Relaxed surfaces of Ge3Ga4O12 (C2/m)

Miller indices refer to the conventional cell with roughly a = 13.6 Å, b = 3.0 Å, c = 10.1 Å, beta = 107.9°. A slab's termination, or an adsorbate's site, needn't be the most stable one. Unless it was free, the lattice is the bulk crystal's, which may come from another functional.

A (20-1) slab (8 Ga, 6 Ge and 24 O atoms), relaxed in r2SCAN:
38
Lattice="2.9465 0 0 1.4732 10.3912 0 0 0 29.2439" pbc="T T F"
O 3.028 2.501 6.877
Ge 1.555 2.304 7.81
O 1.555 0.794 8.684
O 1.556 3.508 9.122
Ga 0.084 0.146 9.947
Ga 3.031 3.514 10.437
O 3.031 9.521 10.434
O 1.558 7.175 10.523
O 3.031 1.699 11.141
Ge 3.031 7.867 11.376
O 1.559 4.021 11.541
O 1.558 8.595 12.474
Ga 1.559 1.927 12.642
O 3.031 6.362 12.648
Ga 1.558 5.377 12.859
O 1.558 0.222 13.384
O 3.032 2.653 13.549
Ge 1.558 9.571 14.008
O 1.558 4.593 14.512
O 3.031 8.542 14.707
Ge 3.032 3.564 15.212
O 0.085 0.091 15.671
O 1.558 2.522 15.835
Ga 3.032 7.758 16.36
Ga 1.558 0.817 16.578
O 1.558 6.773 16.572
O 3.032 4.54 16.745
O 3.031 9.114 17.679
Ge 1.559 5.268 17.844
O 3.032 1.045 18.079
O 3.032 5.96 18.696
O 1.559 3.614 18.785
Ga 1.559 9.621 18.783
Ga 3.032 2.598 19.272
O 3.033 9.628 20.097
O 1.562 1.95 20.536
Ge 1.561 0.44 21.409
O 0.088 0.243 22.343

A (20-1) slab with H added as an adsorbate (16 Ga, 12 Ge, 1 H and 48 O atoms), relaxed in r2SCAN with the first 64 atoms held:
77
Lattice="5.8929 0 0 1.4732 10.3912 0 0 0 29.2439" pbc="T T F"
O 3.028 2.501 5.627
O 5.975 2.501 5.627
Ge 1.555 2.304 6.56
Ge 4.502 2.304 6.56
O 1.555 0.794 7.434
O 4.501 0.794 7.434
O 1.556 3.508 7.872
O 4.503 3.508 7.872
Ga 0.084 0.146 8.697
Ga 3.031 0.146 8.697
Ga 3.031 3.514 9.187
Ga 5.978 3.514 9.187
O 3.031 9.521 9.184
O 5.978 9.521 9.184
O 1.558 7.175 9.273
O 4.504 7.175 9.273
O 3.031 1.699 9.891
O 5.977 1.699 9.891
Ge 3.031 7.867 10.126
Ge 5.978 7.867 10.126
O 1.559 4.021 10.291
O 4.505 4.021 10.291
O 1.558 8.595 11.224
O 4.505 8.595 11.224
Ga 1.559 1.927 11.392
Ga 4.505 1.927 11.392
O 3.031 6.362 11.398
O 5.978 6.362 11.398
Ga 1.558 5.377 11.609
Ga 4.505 5.377 11.609
O 1.558 0.222 12.134
O 4.505 0.222 12.134
O 3.032 2.653 12.299
O 5.978 2.653 12.299
Ge 1.558 9.571 12.758
Ge 4.505 9.571 12.758
O 1.558 4.593 13.262
O 4.505 4.593 13.262
O 3.031 8.542 13.457
O 5.978 8.542 13.457
Ge 3.032 3.564 13.962
Ge 5.978 3.564 13.962
O 0.085 0.091 14.421
O 3.031 0.091 14.421
O 1.558 2.522 14.585
O 4.505 2.522 14.585
Ga 3.032 7.758 15.11
Ga 5.978 7.758 15.11
Ga 1.558 0.817 15.328
Ga 4.504 0.817 15.328
O 1.558 6.773 15.322
O 4.505 6.773 15.322
O 3.032 4.54 15.495
O 5.978 4.54 15.495
O 3.031 9.114 16.429
O 5.978 9.114 16.429
Ge 1.559 5.268 16.594
Ge 4.505 5.268 16.594
O 3.032 1.045 16.829
O 5.979 1.045 16.829
O 3.032 5.96 17.446
O 5.978 5.96 17.446
O 1.559 3.614 17.535
O 4.505 3.614 17.535
Ga 1.554 9.639 17.554
Ga 4.509 9.635 17.554
Ga 3.032 2.537 18.05
Ga 5.978 2.556 18.055
H 3.03 6.117 18.401
O 3.032 9.595 18.872
O 5.978 9.626 18.869
O 1.558 1.929 19.282
O 4.505 1.949 19.294
Ge 1.558 0.417 20.209
Ge 4.505 0.434 20.213
O 0.086 0.251 21.158
O 3.031 0.252 21.157

A (20-1) slab with H added as an adsorbate (16 Ga, 12 Ge, 1 H and 48 O atoms, net moment 0.2 μB), relaxed in r2SCAN with the first 64 atoms held:
77
Lattice="5.8929 0 0 1.4732 10.3912 0 0 0 29.2439" pbc="T T F"
O 3.028 2.501 5.627
O 5.975 2.501 5.627
Ge 1.555 2.304 6.56
Ge 4.502 2.304 6.56
O 1.555 0.794 7.434
O 4.501 0.794 7.434
O 1.556 3.508 7.872
O 4.503 3.508 7.872
Ga 0.084 0.146 8.697
Ga 3.031 0.146 8.697
Ga 3.031 3.514 9.187
Ga 5.978 3.514 9.187
O 3.031 9.521 9.184
O 5.978 9.521 9.184
O 1.558 7.175 9.273
O 4.504 7.175 9.273
O 3.031 1.699 9.891
O 5.977 1.699 9.891
Ge 3.031 7.867 10.126
Ge 5.978 7.867 10.126
O 1.559 4.021 10.291
O 4.505 4.021 10.291
O 1.558 8.595 11.224
O 4.505 8.595 11.224
Ga 1.559 1.927 11.392
Ga 4.505 1.927 11.392
O 3.031 6.362 11.398
O 5.978 6.362 11.398
Ga 1.558 5.377 11.609
Ga 4.505 5.377 11.609
O 1.558 0.222 12.134
O 4.505 0.222 12.134
O 3.032 2.653 12.299
O 5.978 2.653 12.299
Ge 1.558 9.571 12.758
Ge 4.505 9.571 12.758
O 1.558 4.593 13.262
O 4.505 4.593 13.262
O 3.031 8.542 13.457
O 5.978 8.542 13.457
Ge 3.032 3.564 13.962
Ge 5.978 3.564 13.962
O 0.085 0.091 14.421
O 3.031 0.091 14.421
O 1.558 2.522 14.585
O 4.505 2.522 14.585
Ga 3.032 7.758 15.11
Ga 5.978 7.758 15.11
Ga 1.558 0.817 15.328
Ga 4.504 0.817 15.328
O 1.558 6.773 15.322
O 4.505 6.773 15.322
O 3.032 4.54 15.495
O 5.978 4.54 15.495
O 3.031 9.114 16.429
O 5.978 9.114 16.429
Ge 1.559 5.268 16.594
Ge 4.505 5.268 16.594
O 3.032 1.045 16.829
O 5.979 1.045 16.829
O 3.032 5.96 17.446
O 5.978 5.96 17.446
O 1.559 3.614 17.535
O 4.505 3.614 17.535
Ga 1.551 9.602 17.543
Ga 4.512 9.602 17.545
Ga 3.064 2.589 17.939
Ga 5.947 2.589 17.935
O 5.981 9.62 18.871
O 3.029 9.704 18.856
O 4.509 1.949 19.275
O 1.56 1.965 19.499
Ge 4.509 0.438 20.199
H 1.558 2.682 20.157
Ge 1.556 0.255 20.364
O 0.036 0.243 21.241
O 3.083 0.234 21.228

A (20-1) slab with H added as an adsorbate (16 Ga, 12 Ge, 1 H and 48 O atoms, net moment 1 μB), relaxed in HSE06+D4 with the first 64 atoms held:
77
Lattice="5.8929 0 0 1.4732 10.3912 0 0 0 29.2439" pbc="T T F"
O 3.028 2.501 5.627
O 5.975 2.501 5.627
Ge 1.555 2.304 6.56
Ge 4.502 2.304 6.56
O 1.555 0.794 7.434
O 4.501 0.794 7.434
O 1.556 3.508 7.872
O 4.503 3.508 7.872
Ga 0.084 0.146 8.697
Ga 3.031 0.146 8.697
Ga 3.031 3.514 9.187
Ga 5.978 3.514 9.187
O 3.031 9.521 9.184
O 5.978 9.521 9.184
O 1.558 7.175 9.273
O 4.504 7.175 9.273
O 3.031 1.699 9.891
O 5.977 1.699 9.891
Ge 3.031 7.867 10.126
Ge 5.978 7.867 10.126
O 1.559 4.021 10.291
O 4.505 4.021 10.291
O 1.558 8.595 11.224
O 4.505 8.595 11.224
Ga 1.559 1.927 11.392
Ga 4.505 1.927 11.392
O 3.031 6.362 11.398
O 5.978 6.362 11.398
Ga 1.558 5.377 11.609
Ga 4.505 5.377 11.609
O 1.558 0.222 12.134
O 4.505 0.222 12.134
O 3.032 2.653 12.299
O 5.978 2.653 12.299
Ge 1.558 9.571 12.758
Ge 4.505 9.571 12.758
O 1.558 4.593 13.262
O 4.505 4.593 13.262
O 3.031 8.542 13.457
O 5.978 8.542 13.457
Ge 3.032 3.564 13.962
Ge 5.978 3.564 13.962
O 0.085 0.091 14.421
O 3.031 0.091 14.421
O 1.558 2.522 14.585
O 4.505 2.522 14.585
Ga 3.032 7.758 15.11
Ga 5.978 7.758 15.11
Ga 1.558 0.817 15.328
Ga 4.504 0.817 15.328
O 1.558 6.773 15.322
O 4.505 6.773 15.322
O 3.032 4.54 15.495
O 5.978 4.54 15.495
O 3.031 9.114 16.429
O 5.978 9.114 16.429
Ge 1.559 5.268 16.594
Ge 4.505 5.268 16.594
O 3.032 1.045 16.829
O 5.979 1.045 16.829
O 3.032 5.96 17.446
O 5.978 5.96 17.446
O 1.559 3.614 17.535
O 4.505 3.614 17.535
Ga 1.554 9.638 17.541
Ga 4.509 9.635 17.541
Ga 3.032 2.543 18.032
Ga 5.978 2.562 18.037
H 3.031 6.133 18.397
O 3.031 9.605 18.858
O 5.978 9.634 18.853
O 1.559 1.932 19.263
O 4.506 1.948 19.272
Ge 1.559 0.426 20.177
Ge 4.505 0.44 20.18
O 0.085 0.265 21.119
O 3.032 0.266 21.119
